Relaxed crystal structures

BaHgGeSe4 (Ama2), relaxed in r2SCAN+rVV10:
{"group": "Ama2", "cell": {"a": 11.247, "b": 11.05, "c": 6.732}, "sites": [["Ba", "4a", 0, 0, 0], ["Hg", "4b", 0.25, 0.3297, 0.9335], ["Ge", "4b", 0.25, 0.2163, 0.479], ["Se", "8c", 0.0826, 0.228, 0.6929], ["Se", "4b", 0.25, 0.0617, 0.2452], ["Se", "4b", 0.25, 0.4015, 0.2941]]}

LaAgGeS4 (Ama2), relaxed in r2SCAN:
{"group": "Ama2", "cell": {"a": 10.048, "b": 9.931, "c": 6.514}, "sites": [["La", "4a", 0, 0, 0], ["Ag", "4b", 0.25, 0.3348, 0.942], ["Ge", "4b", 0.25, 0.2155, 0.4866], ["S", "8c", 0.0707, 0.2225, 0.6838], ["S", "4b", 0.25, 0.0631, 0.241], ["S", "4b", 0.25, 0.409, 0.3082]]}

LaAgGeS4 (Ama2), relaxed in r2SCAN+rVV10:
{"group": "Ama2", "cell": {"a": 9.985, "b": 9.847, "c": 6.492}, "sites": [["La", "4a", 0, 0, 0], ["Ag", "4b", 0.25, 0.3303, 0.9414], ["Ge", "4b", 0.25, 0.2143, 0.4856], ["S", "8c", 0.069, 0.2202, 0.6819], ["S", "4b", 0.25, 0.0607, 0.24], ["S", "4b", 0.25, 0.4088, 0.306]]}

LiLaGeSe4 (Ama2), relaxed in r2SCAN+rVV10:
{"group": "Ama2", "cell": {"a": 10.441, "b": 10.28, "c": 6.639}, "sites": [["La", "4a", 0, 0, 0], ["Li", "4b", 0.25, 0.3281, 0.9332], ["Ge", "4b", 0.25, 0.2213, 0.4886], ["Se", "8c", 0.0689, 0.2314, 0.6993], ["Se", "4b", 0.25, 0.0567, 0.2466], ["Se", "4b", 0.25, 0.4154, 0.2936]]}

NaLaGeSe4 (Ama2), relaxed in r2SCAN:
{"group": "Ama2", "cell": {"a": 10.372, "b": 10.241, "c": 7.121}, "sites": [["La", "4a", 0, 0, 0], ["Na", "4b", 0.25, 0.3124, 0.9481], ["Ge", "4b", 0.25, 0.2188, 0.4792], ["Se", "8c", 0.0611, 0.2199, 0.663], ["Se", "4b", 0.25, 0.0642, 0.2335], ["Se", "4b", 0.25, 0.4214, 0.3132]]}

NaLaGeSe4 (Ama2), relaxed in r2SCAN+rVV10:
{"group": "Ama2", "cell": {"a": 10.307, "b": 10.146, "c": 7.085}, "sites": [["La", "4a", 0, 0, 0], ["Na", "4b", 0.25, 0.3096, 0.9479], ["Ge", "4b", 0.25, 0.2173, 0.48], ["Se", "8c", 0.0594, 0.2175, 0.6632], ["Se", "4b", 0.25, 0.0618, 0.2336], ["Se", "4b", 0.25, 0.4209, 0.3114]]}

NaLaGeSe4 (I222), relaxed in r2SCAN+rVV10:
{"group": "I222", "cell": {"a": 7.362, "b": 7.32, "c": 6.896}, "sites": [["La", "2a", 0, 0, 0], ["Na", "2b", 0.5, 0, 0], ["Ge", "2d", 0, 0.5, 0], ["Se", "8k", 0.188, 0.3144, 0.1968]]}
